Relaxed point defects in Ba3SnO4 (Pmn21)

Each is one defect in a periodic cell, named by the atoms that it adds and removes. Nearby atoms may have rearranged, and its site needn't be the most stable one. Unless it was free, the lattice is the bulk crystal's, which may come from another functional.

One interstitial Cu atom (Ba24CuO32Sn8, charge +2, atomic moments summing to 0.7 μB), relaxed in r2SCAN:
65
Lattice="0 0 -11.1465 10.4525 0 -5.5732 0 -11.1224 -5.5732" pbc="T T T"
O 10.411 -10.519 -19.606
Ba 7.841 -9.527 -19.491
Ba 10.315 -9.839 -16.778
Sn 5.469 -9.612 -16.819
Ba 7.84 -6.816 -16.702
O 5.146 -6.226 -16.725
O 7.985 -4.175 -16.697
O 2.337 -9.812 -16.61
O 7.601 -9.772 -16.594
O 5.178 -9.401 -14.789
O 5.165 -3.856 -14.713
O 10.326 -5.026 -14.238
Ba 5.075 -6.891 -13.995
Ba 5.24 -1.269 -13.963
Ba 2.561 -9.766 -13.911
Ba 8.018 -9.367 -13.921
Sn 0.172 -6.967 -13.938
O 2.344 -6.992 -13.872
Ba 7.785 -4.281 -13.933
Ba 2.577 -4.096 -13.877
Sn 10.111 -1.409 -13.894
O 7.971 -1.323 -13.871
O 7.565 -6.878 -13.846
O 0.003 -7.048 -11.904
O 10.412 -7.026 -11.904
O 10.393 -1.539 -11.856
O 0.014 -1.486 -11.81
O 5.098 -6.166 -11.4
Ba 0.036 -4.246 -11.284
O 5.24 -0.531 -11.323
O 2.343 -9.836 -11.118
O 7.618 -9.768 -11.108
Ba 10.305 -9.791 -11.123
Sn 5.464 -9.706 -11.136
Ba 2.609 -7.151 -11.12
Ba 7.741 -6.797 -11.115
Sn 4.889 -4.165 -11.137
O 8.047 -4.177 -11.112
Ba 7.779 -1.569 -11.141
O 2.727 -4.267 -11.029
Ba 2.67 -1.299 -10.996
O 5.24 -9.583 -9.113
O 5.197 -4.331 -9.124
O 0.013 -10.458 -8.485
Ba 5.625 -0.653 -8.464
Ba 2.606 -9.809 -8.36
Sn 0.136 -7.03 -8.372
Ba 7.8 -4.262 -8.373
Ba 2.272 -4.18 -8.436
O 8.258 -1.411 -8.372
O 2.305 -6.92 -8.312
Ba 5.058 -6.91 -8.316
O 7.542 -6.903 -8.256
O 3.369 -1.69 -8.279
Sn 10.426 -1.324 -8.241
Cu 4.744 -3.142 -7.67
Ba 2.694 -1.344 -5.68
Ba 0.079 -4.282 -5.586
Ba 7.781 -1.572 -5.572
O 5.292 -0.622 -5.611
Ba 2.573 -7.158 -5.547
Sn 4.885 -4.233 -5.522
O 2.757 -4.323 -5.412
O 0.025 -4.903 -2.947
O 2.438 -1.411 -2.748

One interstitial Cu atom (Ba24CuO32Sn8, charge -2, atomic moments summing to 0.4 μB), loosely relaxed in r2SCAN:
65
Lattice="0 0 -11.1465 10.4525 0 -5.5732 0 -11.1224 -5.5732" pbc="T T T"
Ba 7.891 -9.746 -19.431
Ba 10.424 -4.213 -16.789
Ba 10.442 -9.649 -16.692
Sn 5.443 -9.517 -16.657
O 5.307 -6.319 -16.709
O 7.676 -4.117 -16.695
O 7.64 -9.723 -16.583
O 2.355 -9.563 -16.57
Ba 7.913 -6.845 -16.648
O 5.235 -4.108 -14.798
O 5.246 -9.618 -14.627
O 0.024 -10.427 -14.091
Ba 5.193 -6.814 -14.024
Ba 5.199 -1.395 -14.049
Ba 2.611 -9.604 -13.878
Ba 7.896 -9.605 -13.861
Sn 0.189 -6.881 -13.901
Ba 2.707 -4.083 -13.869
Ba 7.813 -4.119 -13.917
O 7.661 -6.862 -13.837
O 2.416 -6.802 -13.827
O 7.709 -1.299 -13.805
O 0.087 -6.999 -11.857
O 10.446 -6.948 -11.872
O 5.029 -0.307 -11.591
O 5.25 -7.735 -11.335
Sn 5.472 -4.339 -11.343
Ba 10.42 -4.204 -11.213
Sn 5.419 -9.739 -11.119
Ba 10.363 -9.572 -11.15
Ba 2.799 -6.854 -11.052
Ba 7.727 -6.873 -11.06
O 7.74 -4.165 -11.13
O 2.429 -4.092 -11.131
Ba 7.948 -1.352 -11.068
Ba 2.442 -1.235 -11.08
O 7.651 -9.671 -11.024
O 2.417 -9.619 -10.975
Cu 5.156 -2.031 -10.864
O 5.254 -5.135 -9.471
O 5.26 -9.821 -9.076
O 10.408 -4.852 -8.466
O 0.062 -4.846 -8.506
Ba 2.91 -4.104 -8.495
O 0.012 -10.412 -8.446
Ba 7.618 -4.169 -8.416
Ba 2.659 -9.74 -8.281
Sn 0.23 -6.876 -8.343
Sn 0.216 -1.349 -8.331
Ba 5.204 -7.205 -8.184
O 7.702 -6.951 -8.173
O 2.423 -6.854 -8.233
O 2.409 -1.235 -8.212
O 7.661 -1.22 -8.227
Ba 5.207 -1.05 -7.993
O 10.438 -1.508 -6.36
O 0.017 -1.4 -6.305
Sn 5.4 -4.103 -5.693
Ba 2.672 -6.82 -5.515
O 2.436 -4.08 -5.488
O 5.329 -1.776 -5.488
Ba 2.61 -1.395 -5.493
Ba 7.957 -1.368 -5.469
Sn 0.12 -1.349 -2.811
O 2.347 -1.293 -2.718

One interstitial F atom (Ba24FO32Sn8, charge -1), relaxed in r2SCAN:
65
Lattice="0 0 -11.1465 10.4525 0 -5.5732 0 -11.1224 -5.5732" pbc="T T T"
O 10.349 -10.53 -19.657
Ba 7.814 -9.559 -19.459
Ba 10.294 -9.769 -16.758
O 5.193 -6.223 -16.83
O 2.344 -9.747 -16.654
Sn 5.467 -9.706 -16.719
Ba 7.843 -6.829 -16.702
O 8.111 -4.206 -16.688
O 7.619 -9.734 -16.599
O 5.236 -9.549 -14.691
O 5.211 -4.041 -14.727
O 10.389 -10.503 -14.171
Sn 0.256 -7.02 -13.959
Ba 5.109 -6.907 -13.955
Ba 5.315 -1.363 -14.021
Ba 2.584 -9.901 -13.919
Ba 7.864 -9.566 -13.898
O 2.418 -6.949 -13.881
Ba 7.868 -4.291 -13.937
Ba 2.581 -4.034 -13.949
O 7.591 -6.902 -13.846
Sn 10.015 -1.406 -13.74
O 7.846 -1.159 -13.671
O 0.054 -7.037 -11.917
O 10.326 -1.314 -11.693
O 2.943 -4.46 -11.255
Ba 0.163 -4.314 -11.267
Sn 5.461 -9.751 -11.163
O 5.29 -6.284 -11.224
Sn 5.045 -4.237 -11.231
Ba 2.674 -1.225 -11.215
O 5.281 -0.619 -11.21
O 2.341 -9.794 -11.081
O 7.622 -9.761 -11.051
Ba 10.314 -9.817 -11.143
Ba 2.68 -7.164 -11.148
Ba 7.905 -6.858 -11.112
O 8.138 -4.233 -11.117
Ba 7.729 -1.583 -11.038
F 1.282 -2.668 -9.84
O 5.261 -3.987 -9.202
O 5.209 -9.524 -9.144
O 0.047 -5.007 -8.554
Ba 2.576 -9.838 -8.375
Sn 0.255 -7.011 -8.361
Ba 5.114 -6.885 -8.418
Ba 7.89 -4.277 -8.384
Ba 2.671 -4.044 -8.397
O 2.428 -6.942 -8.302
O 7.588 -6.876 -8.252
Sn 10.192 -1.395 -8.32
Ba 5.353 -1.341 -8.339
O 8.018 -1.31 -8.217
O 2.945 -1.31 -8.058
O 0.063 -7.028 -6.316
O 10.37 -1.291 -6.294
Ba 0.152 -4.211 -5.716
Sn 4.983 -4.183 -5.608
O 5.315 -0.676 -5.582
Ba 2.646 -7.137 -5.548
O 2.825 -4.257 -5.511
Ba 7.872 -1.579 -5.498
Ba 2.564 -1.281 -5.525
O 0.07 -5.003 -3.069
O 2.815 -1.363 -2.707

One interstitial F atom (Ba24FO32Sn8, charge +1), relaxed in r2SCAN:
65
Lattice="0 0 -11.1465 10.4525 0 -5.5732 0 -11.1224 -5.5732" pbc="T T T"
O 10.433 -10.54 -19.685
Ba 7.844 -9.721 -19.482
O 4.448 -8.778 -17.743
O 7.441 -9.713 -16.695
Ba 7.833 -6.833 -16.676
O 5.214 -6.177 -16.736
O 8.059 -4.214 -16.654
Ba 10.268 -9.801 -16.637
Sn 5.443 -9.913 -16.549
F 2.321 -9.946 -16.423
O 5.094 -9.596 -14.637
O 5.147 -4.02 -14.64
O 10.429 -10.495 -13.987
Ba 5.18 -1.372 -13.98
Sn 0.165 -7.03 -13.907
Ba 5.145 -6.887 -13.943
Ba 2.575 -4.206 -13.885
Ba 7.836 -4.192 -13.908
Ba 7.825 -9.718 -13.847
O 2.394 -6.956 -13.837
O 7.601 -6.958 -13.809
O 7.642 -1.342 -13.795
Ba 2.534 -9.782 -13.707
O 0.033 -7.08 -11.858
O 0.012 -1.476 -11.811
O 10.446 -1.434 -11.818
O 5.141 -6.215 -11.287
O 5.117 -0.709 -11.267
Sn 5.468 -9.781 -11.179
Ba 10.252 -9.797 -11.156
Ba 0.077 -4.307 -11.156
O 7.652 -9.833 -11.089
Ba 2.629 -7.124 -11.075
Ba 7.803 -6.851 -11.108
Sn 4.972 -4.189 -11.113
O 8.077 -4.233 -11.076
Ba 7.834 -1.625 -11.104
O 2.28 -9.819 -11.03
O 2.772 -4.241 -11.029
Ba 2.552 -1.479 -11.046
O 5.262 -9.677 -9.173
O 5.147 -4.092 -9.077
O 0.005 -4.998 -8.501
Ba 2.666 -9.753 -8.348
Sn 0.153 -7.033 -8.34
Ba 5.169 -6.959 -8.336
O 2.356 -6.918 -8.297
Ba 2.575 -4.22 -8.284
Ba 7.853 -4.214 -8.33
Ba 5.154 -1.47 -8.281
Sn 0.116 -1.443 -8.293
O 7.61 -1.295 -8.291
O 7.645 -6.93 -8.245
O 2.385 -1.377 -8.227
O 0.035 -7.131 -6.293
O 5.188 -0.688 -5.689
Ba 0.102 -4.326 -5.601
Ba 2.694 -7.128 -5.531
O 2.79 -4.294 -5.462
Sn 4.981 -4.164 -5.53
Ba 7.827 -1.572 -5.534
Ba 2.563 -1.352 -5.474
O 0.031 -4.997 -2.947
Sn 0.149 -1.411 -2.71
O 2.39 -1.365 -2.628

One interstitial F atom (Ba24FO32Sn8, charge +3), loosely relaxed in r2SCAN:
65
Lattice="0 0 -11.1465 10.4525 0 -5.5732 0 -11.1224 -5.5732" pbc="T T T"
O 10.415 -10.365 -19.522
Ba 7.813 -9.543 -19.48
O 5.176 -6.214 -16.791
Sn 5.299 -9.697 -16.667
Ba 7.827 -7.04 -16.673
O 7.659 -4.28 -16.711
Ba 10.29 -4.219 -16.741
O 2.611 -9.832 -16.586
O 7.779 -9.789 -16.628
Ba 10.451 -9.715 -16.573
O 5.274 -3.905 -14.824
O 5.203 -9.658 -14.621
O 8.543 -1.686 -14.173
O 10.42 -4.831 -14.079
Ba 5.128 -6.97 -14.021
Ba 2.592 -9.712 -13.916
Sn 0.173 -6.944 -13.88
Ba 7.779 -4.3 -13.921
Ba 2.716 -4.191 -13.926
Ba 5.262 -1.38 -13.903
Ba 7.81 -9.682 -13.828
O 2.386 -6.96 -13.811
O 7.588 -6.941 -13.836
Sn 10.406 -1.194 -13.661
O 4.515 -3.161 -12.228
O 10.404 -6.981 -11.865
O 0.004 -7.045 -11.841
O 0.073 -1.542 -11.757
O 10.411 -1.469 -11.701
O 5.123 -6.241 -11.322
O 5.313 -0.588 -11.28
Sn 5.075 -9.752 -11.092
Ba 2.585 -7.069 -11.074
Ba 7.799 -7.108 -11.132
Ba 10.288 -4.254 -11.053
O 7.426 -4.125 -11.133
Ba 2.746 -1.474 -11.14
O 2.629 -9.832 -11.037
O 7.827 -9.794 -11.033
Sn 5.419 -4.325 -10.992
F 2.366 -4.38 -10.886
Ba 7.824 -1.307 -10.885
O 5.081 -3.995 -9.084
O 5.176 -9.687 -9.049
O 1.874 -1.616 -8.492
O 0.009 -10.512 -8.377
O 10.437 -4.906 -8.398
Ba 5.094 -6.97 -8.266
Sn 0.12 -6.906 -8.328
O 2.332 -6.903 -8.259
O 7.541 -6.891 -8.316
Ba 7.818 -4.204 -8.292
O 7.49 -1.402 -8.303
Ba 5.079 -1.324 -8.342
Ba 2.63 -9.738 -8.217
Ba 2.55 -4.22 -8.129
Sn 5.462 -4.182 -5.661
O 5.128 -0.663 -5.718
Ba 0.016 -9.823 -5.576
Ba 7.771 -1.322 -5.647
Ba 2.547 -6.949 -5.499
O 2.29 -4.213 -5.458
Ba 2.607 -1.492 -5.427
Sn 0.243 -1.418 -2.672
O 2.477 -1.322 -2.729

One interstitial F atom (Ba24FO32Sn8, charge +2, atomic moments summing to 0.7 μB), loosely relaxed in r2SCAN:
65
Lattice="0 0 -11.1465 10.4525 0 -5.5732 0 -11.1224 -5.5732" pbc="T T T"
O 10.402 -10.462 -19.617
Ba 7.835 -9.625 -19.469
O 5.192 -6.219 -16.807
Ba 10.292 -4.238 -16.772
Ba 10.45 -9.784 -16.65
Sn 5.223 -9.689 -16.666
Ba 7.829 -7.05 -16.674
O 7.668 -4.256 -16.683
O 2.635 -9.817 -16.602
O 7.806 -9.761 -16.62
O 5.282 -3.997 -14.775
O 5.18 -9.645 -14.62
O 10.42 -4.902 -14.129
Ba 5.126 -6.971 -14.003
Ba 2.555 -9.779 -13.907
Ba 7.82 -9.699 -13.862
Sn 0.185 -6.952 -13.873
Ba 7.825 -4.253 -13.911
Ba 2.717 -4.168 -13.927
Ba 5.314 -1.384 -13.894
O 8.112 -1.413 -13.874
O 2.38 -6.921 -13.796
O 7.587 -6.912 -13.81
Sn 10.358 -1.336 -13.795
O 4.505 -3.153 -12.196
O 10.423 -6.974 -11.853
O 0.006 -7.048 -11.832
O 0.052 -1.547 -11.817
O 10.412 -1.485 -11.782
O 5.121 -6.245 -11.303
O 5.275 -0.577 -11.254
O 7.845 -9.789 -11.057
Sn 5.103 -9.738 -11.1
Ba 2.578 -7.079 -11.068
Ba 7.825 -7.115 -11.11
O 7.432 -4.145 -11.122
Ba 2.721 -1.482 -11.116
O 2.633 -9.802 -11.033
Sn 5.423 -4.329 -10.982
Ba 10.297 -4.229 -11.045
Ba 7.834 -1.295 -10.964
F 2.356 -4.37 -10.883
O 5.186 -9.677 -9.058
O 5.079 -4.011 -9.071
O 0.004 -10.529 -8.443
O 10.433 -4.915 -8.41
Ba 2.629 -9.776 -8.252
Sn 0.137 -6.951 -8.322
Ba 5.104 -6.981 -8.27
O 7.548 -6.857 -8.299
Ba 7.815 -4.176 -8.285
O 2.161 -1.441 -8.339
O 7.533 -1.397 -8.266
Ba 5.101 -1.322 -8.349
O 2.349 -6.906 -8.25
Ba 2.515 -4.169 -8.144
O 5.149 -0.646 -5.717
Ba 0.029 -9.836 -5.589
Sn 5.466 -4.187 -5.627
Ba 7.789 -1.321 -5.61
Ba 2.565 -6.946 -5.496
O 2.304 -4.218 -5.46
Ba 2.604 -1.482 -5.498
Sn 0.227 -1.434 -2.724
O 2.439 -1.337 -2.73

One interstitial S atom (Ba24O32SSn8, charge -2), loosely relaxed in r2SCAN:
65
Lattice="0 0 -11.1465 10.4525 0 -5.5732 0 -11.1224 -5.5732" pbc="T T T"
O 10.425 -10.51 -19.634
Ba 7.736 -9.595 -19.463
O 6.058 -10.757 -17.946
Ba 10.418 -9.716 -16.931
Ba 10.319 -4.214 -16.785
O 2.381 -9.717 -16.664
O 5.269 -6.119 -16.668
Sn 5.621 -9.413 -16.554
O 7.592 -4.078 -16.589
Ba 7.945 -6.805 -16.526
O 7.81 -9.386 -16.416
O 5.488 -10.401 -14.783
O 5.247 -3.976 -14.639
O 10.338 -10.605 -14.408
Ba 5.271 -1.169 -14.173
O 10.333 -4.951 -14.105
Ba 2.879 -9.899 -13.924
Sn 0.275 -6.958 -13.85
Ba 5.135 -6.804 -13.891
O 8.116 -1.425 -13.924
Sn 10.257 -1.437 -13.947
Ba 7.899 -9.67 -13.81
O 2.433 -6.891 -13.804
O 7.568 -6.942 -13.717
Ba 7.739 -4.159 -13.734
Ba 2.723 -3.959 -13.75
O 10.393 -1.559 -11.908
O 0.06 -6.959 -11.812
Sn 5.329 -9.645 -11.267
S 5.127 -2.219 -11.305
O 2.416 -9.724 -11.145
Sn 5.379 -4.71 -11.106
Ba 10.394 -4.189 -11.079
Ba 2.356 -1.304 -11.054
Ba 7.83 -1.106 -11.124
O 7.596 -9.764 -11.027
Ba 10.398 -9.657 -10.989
Ba 2.665 -6.99 -11.049
Ba 7.951 -7.049 -11
O 7.596 -4.429 -11.002
O 2.262 -4.207 -11.017
O 5.403 -6.942 -10.816
O 5.057 -9.578 -9.261
O 5.154 -4.547 -9.063
O 10.422 -4.949 -8.464
Ba 2.493 -9.842 -8.37
Ba 2.554 -4.081 -8.394
Sn 10.19 -1.46 -8.367
Sn 0.208 -6.957 -8.276
Ba 7.755 -4.359 -8.342
Ba 5.33 -1.679 -8.267
O 8.027 -1.455 -8.287
O 2.815 -1.35 -8.253
Ba 5.081 -7.068 -8.222
O 2.356 -6.841 -8.237
O 7.621 -6.955 -8.089
O 10.298 -1.212 -6.331
O 0.083 -6.957 -6.228
O 5.23 -0.621 -5.767
Ba 2.565 -1.411 -5.552
Ba 2.67 -6.903 -5.478
Sn 5.375 -4.106 -5.522
Ba 7.802 -1.363 -5.534
O 2.398 -4.199 -5.425
O 2.736 -1.287 -2.74

One interstitial S atom (Ba24O32SSn8), loosely relaxed in r2SCAN:
65
Lattice="0 0 -11.1465 10.4525 0 -5.5732 0 -11.1224 -5.5732" pbc="T T T"
O 10.431 -10.502 -19.714
Ba 7.864 -9.855 -19.521
Sn 10.172 -6.946 -19.517
Ba 10.328 -4.178 -16.891
Sn 5.414 -9.585 -16.838
O 2.435 -9.788 -16.663
O 7.686 -9.762 -16.699
Ba 8.001 -7.077 -16.625
O 7.637 -4.316 -16.481
O 5.354 -6.469 -16.445
Sn 5.602 -4.517 -16.348
O 5.299 -9.457 -14.803
O 5.294 -3.967 -14.51
O 10.401 -4.967 -14.211
Ba 2.519 -9.534 -13.989
Ba 5.08 -1.265 -14.04
Ba 7.937 -9.797 -13.935
Sn 10.214 -6.969 -13.89
Ba 2.594 -4.307 -13.904
O 7.573 -1.313 -13.924
Ba 5.359 -7.025 -13.772
O 2.877 -6.911 -13.821
O 8.031 -6.859 -13.779
Ba 8.019 -3.95 -13.825
O 10.406 -1.533 -11.958
O 0.005 -7.153 -11.932
O 10.399 -6.955 -11.86
O 5.233 -0.486 -11.462
Sn 5.387 -4.194 -11.405
Ba 0.04 -9.946 -11.242
Ba 10.429 -9.88 -11.247
Sn 5.35 -9.711 -11.166
O 2.31 -4.264 -11.21
Ba 10.428 -4.206 -11.158
Ba 7.723 -1.362 -11.169
O 2.505 -9.818 -11.101
O 7.648 -9.792 -11.123
Ba 2.579 -6.999 -11.101
Ba 7.843 -6.997 -11.051
O 7.615 -4.215 -11.127
Ba 2.742 -1.483 -11.147
O 5.271 -6.166 -10.818
O 5.015 -3.151 -9.758
O 5.262 -9.552 -9.14
O 0.027 -10.519 -8.573
Ba 2.522 -4.272 -8.607
O 10.336 -4.911 -8.475
Ba 7.796 -3.906 -8.536
Ba 5.06 -0.925 -8.537
Ba 2.61 -9.622 -8.372
Sn 0.229 -1.409 -8.424
Ba 5.331 -6.966 -8.262
O 2.836 -6.905 -8.262
O 2.354 -1.272 -8.328
O 7.579 -1.235 -8.348
O 8.01 -6.841 -8.225
S 5.097 -3.623 -7.222
O 10.442 -1.463 -6.359
Ba 2.717 -1.565 -5.677
Ba 7.744 -1.428 -5.66
Ba 2.593 -6.948 -5.562
O 5.226 -0.623 -5.63
O 2.404 -4.263 -5.385
Sn 0.267 -1.423 -2.824
O 2.405 -1.344 -2.731

One interstitial S atom (Ba24O32SSn8, charge -1, atomic moments summing to 0.7 μB), loosely relaxed in r2SCAN:
65
Lattice="0 0 -11.1465 10.4525 0 -5.5732 0 -11.1224 -5.5732" pbc="T T T"
Ba 7.951 -9.556 -19.489
Ba 10.443 -4.286 -17.195
Ba 10.435 -9.669 -16.855
O 7.608 -4.231 -16.776
Sn 5.472 -9.675 -16.722
O 7.668 -9.721 -16.671
Ba 7.852 -6.9 -16.659
O 2.501 -9.78 -16.564
O 5.152 -6.134 -16.311
O 5.213 -3.32 -15.076
O 5.39 -9.606 -14.68
S 10.39 -3.598 -14.261
Sn 0.242 -6.97 -14.066
Ba 2.894 -4.177 -14.073
Ba 7.484 -4.12 -13.999
Ba 5.185 -0.99 -13.955
O 0.161 -10.18 -13.881
Ba 8.191 -9.776 -13.882
Ba 2.78 -9.667 -13.901
O 2.433 -6.916 -13.924
Ba 5.24 -7.144 -13.836
O 7.67 -6.839 -13.845
O 7.688 -1.156 -13.804
O 0.018 -7.022 -12.042
O 0.07 -1.384 -11.874
Sn 5.446 -4.214 -11.318
Sn 5.546 -9.651 -11.199
Ba 8.172 -6.879 -11.24
O 2.451 -4.222 -11.246
O 7.63 -4.165 -11.181
Ba 7.935 -1.317 -11.16
O 5.306 -0.604 -11.235
O 7.713 -9.744 -11.062
O 2.472 -9.645 -11.066
Ba 2.612 -6.921 -11.133
O 5.301 -6.249 -11.065
Ba 2.734 -1.518 -11.113
O 5.239 -3.648 -9.398
O 5.314 -9.548 -9.163
O 0.016 -10.914 -9.058
Ba 5.164 -7.072 -8.506
Sn 0.208 -6.759 -8.366
Ba 7.742 -4.151 -8.448
Ba 5.3 -1.168 -8.427
Ba 2.303 -9.731 -8.31
O 2.458 -6.853 -8.339
Ba 2.883 -4.135 -8.346
O 2.443 -1.281 -8.29
Sn 0.305 -1.142 -8.286
O 7.583 -6.841 -8.215
O 7.74 -1.389 -8.202
O 0.02 -8.61 -7.539
O 0.113 -6.101 -6.451
O 0.114 -1.22 -6.294
Sn 5.339 -4.181 -5.757
O 5.316 -0.559 -5.763
Ba 2.521 -6.931 -5.619
O 2.589 -4.047 -5.601
Ba 0.044 -3.832 -5.512
Ba 7.866 -1.489 -5.474
Ba 2.758 -1.266 -5.498
Ba 0.013 -10.001 -5.439
O 0.042 -4.965 -3.095
Sn 0.235 -1.624 -2.764
O 2.444 -1.405 -2.68

One interstitial Al atom (AlBa24O32Sn8, charge +3), loosely relaxed in r2SCAN:
65
Lattice="0 0 -11.1465 10.4525 0 -5.5732 0 -11.1224 -5.5732" pbc="T T T"
O 10.363 -10.632 -19.904
Ba 8.034 -9.53 -19.604
Sn 5.792 -9.282 -17.163
O 7.718 -9.754 -16.703
O 5.285 -6.239 -16.736
Ba 10.385 -4.389 -16.731
O 2.597 -9.74 -16.603
Ba 7.966 -6.85 -16.62
O 7.638 -4.171 -16.589
Ba 10.367 -9.715 -16.386
Al 3.942 -10.544 -15.818
O 5.082 -9.344 -15.164
O 5.249 -4.076 -14.593
O 10.425 -5.028 -14.082
Ba 5.122 -6.897 -13.96
Ba 2.619 -4.235 -13.954
Ba 5.325 -1.381 -13.984
O 10.438 -10.526 -13.883
Ba 7.719 -9.716 -13.879
Sn 0.144 -6.972 -13.911
O 7.612 -6.986 -13.828
O 2.374 -6.928 -13.845
Ba 7.837 -4.298 -13.842
Sn 10.121 -1.459 -13.831
O 7.978 -1.385 -13.818
Ba 2.175 -9.641 -13.528
O 0.004 -1.741 -11.954
O 0.076 -7.111 -11.857
O 10.361 -1.248 -11.814
O 4.986 -0.14 -11.524
O 5.265 -6.145 -11.317
Ba 10.366 -4.261 -11.168
Ba 2.491 -1.824 -11.241
Sn 5.446 -9.831 -11.141
O 7.679 -9.802 -11.132
Ba 2.705 -6.983 -11.067
Ba 7.842 -6.968 -11.149
Sn 5.422 -4.128 -11.062
O 2.393 -4.355 -10.971
O 7.61 -4.17 -11.031
Ba 7.775 -1.367 -10.989
O 2.401 -9.879 -10.932
O 5.334 -9.537 -9.14
O 3.323 -0.557 -9.081
O 5.233 -4.161 -9.021
Ba 5.247 -6.801 -8.404
Ba 2.801 -9.781 -8.295
Sn 0.227 -7.042 -8.29
Ba 2.546 -4.264 -8.288
Ba 7.941 -4.174 -8.316
O 7.599 -1.282 -8.312
O 2.44 -6.897 -8.231
O 7.73 -6.839 -8.201
Ba 5.229 -1.723 -7.945
O 0.04 -7.03 -6.251
Ba 0.038 -9.774 -5.701
Ba 7.982 -1.408 -5.562
Ba 2.675 -6.971 -5.477
O 2.367 -4.187 -5.488
Sn 5.437 -4.204 -5.485
Ba 2.546 -1.434 -5.427
O 5.265 -0.754 -5.439
O 0.009 -4.953 -2.94
Sn 0.164 -1.438 -2.819
O 2.462 -1.389 -2.775

One interstitial Al atom (AlBa24O32Sn8, charge +1), loosely relaxed in r2SCAN:
65
Lattice="0 0 -11.1465 10.4525 0 -5.5732 0 -11.1224 -5.5732" pbc="T T T"
O 10.439 -10.474 -19.778
Ba 7.84 -9.703 -19.438
Sn 5.468 -9.657 -16.881
Ba 7.943 -6.84 -16.759
O 7.797 -4.122 -16.775
Ba 10.373 -9.74 -16.672
O 2.366 -9.47 -16.661
O 5.247 -5.966 -16.712
O 7.705 -9.687 -16.612
O 5.144 -10.064 -14.846
O 5.418 -3.667 -14.744
O 10.432 -5.043 -14.586
Ba 5.12 -7.349 -14.458
Ba 8.101 -3.919 -14.097
Ba 2.9 -4.097 -14.002
Ba 5.186 -1.154 -14.03
Ba 7.784 -9.904 -13.928
Ba 2.55 -9.712 -13.888
Sn 0.334 -6.9 -13.88
O 2.565 -6.802 -13.863
O 7.679 -1.222 -13.829
O 7.106 -6.289 -13.319
Sn 5.974 -5.212 -11.997
O 0.173 -6.997 -11.856
O 0.046 -1.329 -11.827
O 10.398 -1.294 -11.797
Ba 0.109 -4.099 -11.412
Ba 10.39 -9.799 -11.273
Sn 5.459 -9.613 -11.22
O 7.68 -4.339 -11.193
Ba 7.576 -1.374 -11.161
O 7.674 -9.707 -11.114
O 2.413 -9.64 -11.073
Ba 2.803 -7.031 -11.119
O 4.989 -2.107 -11.073
Ba 2.653 -0.999 -11.09
O 2.7 -3.945 -11.042
Ba 10.365 -3.956 -10.923
Ba 8.24 -7.091 -10.799
O 5.609 -6.784 -10.798
Al 4.378 -3.664 -10.654
O 5.259 -9.455 -9.194
O 4.829 -4.156 -9.058
O 0.021 -10.463 -8.487
Ba 2.721 -9.637 -8.353
Sn 0.137 -6.952 -8.36
O 2.276 -6.945 -8.386
Ba 7.705 -4.087 -8.42
Ba 5.186 -6.841 -8.254
Sn 0.124 -1.354 -8.274
O 7.583 -1.325 -8.279
Ba 5.067 -1.409 -8.217
O 2.333 -1.283 -8.228
O 7.72 -6.784 -8.147
Ba 2.323 -4.139 -8.147
O 0.111 -6.501 -6.361
Ba 2.563 -6.848 -5.585
Sn 5.527 -3.976 -5.606
O 5.258 -0.577 -5.599
O 2.408 -3.981 -5.461
Ba 2.634 -1.267 -5.492
Ba 7.866 -1.335 -5.533
O 0.06 -4.877 -2.89
Sn 0.249 -1.363 -2.733
O 2.425 -1.281 -2.665

One interstitial Al atom (AlBa24O32Sn8, charge -1), loosely relaxed in r2SCAN:
65
Lattice="0 0 -11.1465 10.4525 0 -5.5732 0 -11.1224 -5.5732" pbc="T T T"
Ba 8.273 -10.156 -19.443
Ba 7.865 -7.006 -16.869
O 5.224 -6.272 -16.882
Sn 5.401 -9.78 -16.789
O 7.559 -9.77 -16.79
O 7.569 -4.305 -16.738
Ba 10.399 -4.222 -16.747
O 2.06 -10.18 -16.11
O 5.413 -9.048 -14.875
O 5.227 -3.997 -14.856
Al 1.439 -10.9 -14.585
O 10.403 -5.161 -14.218
Ba 5.029 -1.334 -14.174
Ba 2.559 -4.117 -14.092
Sn 10.4 -1.875 -14.074
Ba 7.735 -9.796 -14.036
Sn 10.078 -7.117 -13.997
Sn 0.239 -6.9 -14.003
Ba 5.372 -6.562 -14.045
Ba 7.808 -4.025 -13.961
O 2.557 -6.706 -13.867
O 7.931 -6.896 -13.759
O 0.7 -9.615 -13.665
O 7.341 -1.413 -13.649
Ba 3.326 -9.146 -13.307
O 10.15 -0.924 -12.149
O 10.4 -7.169 -11.974
O 0.052 -6.942 -11.953
Ba 10.313 -9.919 -11.596
Ba 10.383 -4.396 -11.454
O 5.249 -6.335 -11.272
Ba 0.002 -9.627 -11.18
Sn 5.458 -4.286 -11.168
Ba 2.741 -1.602 -11.193
O 7.666 -4.335 -11.096
Ba 7.834 -1.468 -11.106
Sn 5.652 -9.865 -11.033
O 7.794 -9.948 -10.995
Ba 7.898 -7.078 -10.964
Ba 2.555 -6.775 -10.982
O 2.448 -4.22 -10.988
O 2.532 -9.758 -10.867
O 5.257 -0.663 -10.882
O 5.282 -4.167 -9.15
O 5.468 -9.743 -9.025
O 0.024 -10.523 -8.563
Ba 2.648 -9.699 -8.41
Ba 5.314 -7.094 -8.408
Ba 7.986 -4.145 -8.388
O 2.731 -7.03 -8.261
O 7.81 -6.787 -8.28
Ba 2.678 -4.421 -8.282
Ba 5.187 -1.589 -8.338
O 2.914 -0.443 -8.253
O 7.655 -1.257 -8.249
O 10.438 -1.674 -6.51
Ba 2.361 -1.315 -5.843
Sn 5.373 -4.223 -5.734
Ba 7.891 -1.554 -5.594
O 5.268 -0.752 -5.641
Ba 2.598 -7.159 -5.526
O 2.367 -4.42 -5.549
O 0.042 -4.799 -2.924
Sn 0.204 -1.447 -2.945
O 2.353 -1.329 -2.732
